Relaxed crystal structures

LiMgPt (P-6m2), relaxed in r2SCAN:
{"group": "P-6m2", "cell": {"a": 4.259, "c": 2.803}, "sites": [["Pt", "1a", 0, 0, 0], ["Li", "1d", "1/3", "2/3", 0.5], ["Mg", "1f", "2/3", "1/3", 0.5]]}

LiPtSb (Pnma), relaxed in r2SCAN:
{"group": "Pnma", "cell": {"a": 6.3, "b": 4.518, "c": 7.864}, "sites": [["Li", "4c", -0.0092, 0.25, 0.7203], ["Pt", "4c", 0.2154, 0.25, 0.0925], ["Sb", "4c", 0.7852, 0.25, 0.0794]]}

LiPtSb (P63mc), relaxed in r2SCAN:
{"group": "P6_3mc", "cell": {"a": 4.498, "c": 6.337}, "sites": [["Li", "2a", 0, 0, 0], ["Pt", "2b", "1/3", "2/3", 0.1849], ["Sb", "2b", "1/3", "2/3", 0.7634]]}

MgPtSn (P42/mmc), relaxed in r2SCAN:
{"group": "P4_2/mmc", "cell": {"a": 4.417, "c": 6.422}, "sites": [["Mg", "2e", 0, 0, 0.25], ["Pt", "2c", 0, 0.5, 0], ["Sn", "2f", 0.5, 0.5, 0.25]]}

MgPtSn (P42/mmc), relaxed in r2SCAN:
{"group": "P4_2/mmc", "cell": {"a": 4.445, "c": 12.66}, "sites": [["Pt", "2a", 0, 0, 0], ["Pt", "2f", 0.5, 0.5, 0.25], ["Mg", "4i", 0, 0.5, 0.1261], ["Sn", "4i", 0, 0.5, 0.3748]]}

MgPtSn (R-3m), relaxed in r2SCAN:
{"group": "R-3m", "cell": {"a": 4.404, "c": 22.414}, "sites": [["Pt", "3a", 0, 0, 0], ["Pt", "3b", 0, 0, 0.5], ["Mg", "6c", 0, 0, 0.1243], ["Sn", "6c", 0, 0, 0.3796]]}
